Relaxed structures: P-6m2 WN(0001) on P6/mmm YCo5(0001)

3 cells of WN(0001) on 1 of YCo5(0001), with [1-100] along [11-20]; the film is strained by −0.1% and −0.1% in the plane and +0.2% along its normal. The learned potential PET-MAD placed the film on the substrate, for up to three pairs of terminations. DFT then relaxed up to 6 Å on each side of the interface, with the rest of the substrate held and the rest of the film rigid, and the same atoms of each slab alone.

The interface (15 Co, 12 N, 12 W and 3 Y atoms), relaxed in r2SCAN+rVV10:
42
Lattice="4.9212 0 0 -2.4606 4.2618 0 0 0 35.84" pbc="T T F"
Y 0 0 7.094
Co 2.461 1.421 7.094
Co 0 2.841 7.094
Co 2.461 0 9.038
Co -1.23 2.131 9.038
Co 1.23 2.131 9.038
Y 0 0 10.982
Co 2.461 1.421 10.982
Co 0 2.841 10.982
Co 2.46 0.001 12.94
Co -1.23 2.129 12.944
Co 1.23 2.133 12.938
Y 0.001 0 14.893
Co 2.449 1.409 14.887
Co 0.014 2.855 14.887
Co -1.224 2.127 16.834
Co -0.003 4.261 16.849
Co 1.237 2.135 16.851
W 0.004 0.005 18.048
W 2.463 1.421 19.015
W 0.006 2.842 19.015
N 1.66 0.006 20.514
N -0.823 1.439 20.515
N 1.637 2.834 20.516
W 2.462 1.427 21.849
W 0.007 2.845 21.848
W -2.459 4.261 21.781
N 1.644 0.002 23.275
N -0.818 1.423 23.275
N 1.643 2.843 23.275
W 0.005 0.005 24.701
W 2.465 1.425 24.701
W 0.005 2.846 24.701
N 1.646 0.004 26.074
N -0.815 1.425 26.074
N 1.646 2.845 26.074
W 0.007 0.004 27.612
W 2.467 1.425 27.612
W 0.007 2.846 27.612
N 1.645 0.006 28.742
N -0.815 1.426 28.742
N 1.645 2.847 28.742

The strained slab of P-6m2 WN(0001) alone (12 N and 12 W atoms), relaxed in r2SCAN+rVV10:
24
Lattice="4.9212 0 0 -2.4606 4.2618 0 0 0 23.04" pbc="T T F"
W 2.447 1.413 6.611
W -0.014 2.834 6.611
W 2.447 4.254 6.611
N 4.086 1.412 8.037
N 1.626 2.833 8.037
N -0.835 4.254 8.037
W 2.448 1.415 9.456
W -0.012 2.836 9.456
W 2.448 4.257 9.456
N 1.633 0.004 10.915
N 4.094 1.425 10.915
N 1.633 2.845 10.915
W 4.916 0.006 12.341
W 2.455 1.427 12.341
W -0.006 2.848 12.341
N 1.636 0.006 13.714
N 4.096 1.427 13.714
N 1.636 2.847 13.714
W -0.004 0.006 15.252
W 2.457 1.427 15.252
W -0.004 2.848 15.252
N 1.635 0.008 16.383
N 4.096 1.428 16.383
N 1.635 2.849 16.383

The interface (15 Co, 12 N, 12 W and 3 Y atoms), relaxed in r2SCAN+rVV10:
42
Lattice="4.9212 0 0 -2.4606 4.2618 0 0 0 35.84" pbc="T T F"
Co 2.461 0 7.011
Co -1.23 2.131 7.011
Co 1.23 2.131 7.011
Y 0 0 8.955
Co 2.461 1.421 8.955
Co 0 2.841 8.955
Co 2.461 0 10.899
Co -1.23 2.131 10.899
Co 1.23 2.131 10.899
Y 0.001 0 12.805
Co 2.459 1.448 12.879
Co 0.001 2.817 12.874
Co 1.238 2.132 14.838
Co 3.691 2.13 14.849
Co -0.001 4.253 14.825
Y 0.005 0 16.353
Co 2.498 1.423 16.938
Co -0.018 2.805 16.933
W 3.26 0.015 18.995
W 0.832 1.453 19
W -1.63 2.841 18.999
N 0.001 0.016 20.433
N 2.464 1.435 20.461
N -0.001 2.857 20.46
W 3.287 0.008 21.857
W 0.813 1.421 21.856
W -1.647 2.857 21.859
N -0.002 0.009 23.287
N 2.458 1.429 23.294
N -0.001 2.849 23.294
W 3.28 0.011 24.735
W 0.82 1.432 24.735
W -1.641 2.853 24.735
N 0.001 0.011 26.107
N 2.461 1.432 26.107
N 0 2.852 26.107
W 3.282 0.011 27.645
W 0.822 1.432 27.645
W -1.639 2.853 27.645
N 0 0.013 28.776
N 2.461 1.433 28.776
N 0 2.854 28.776
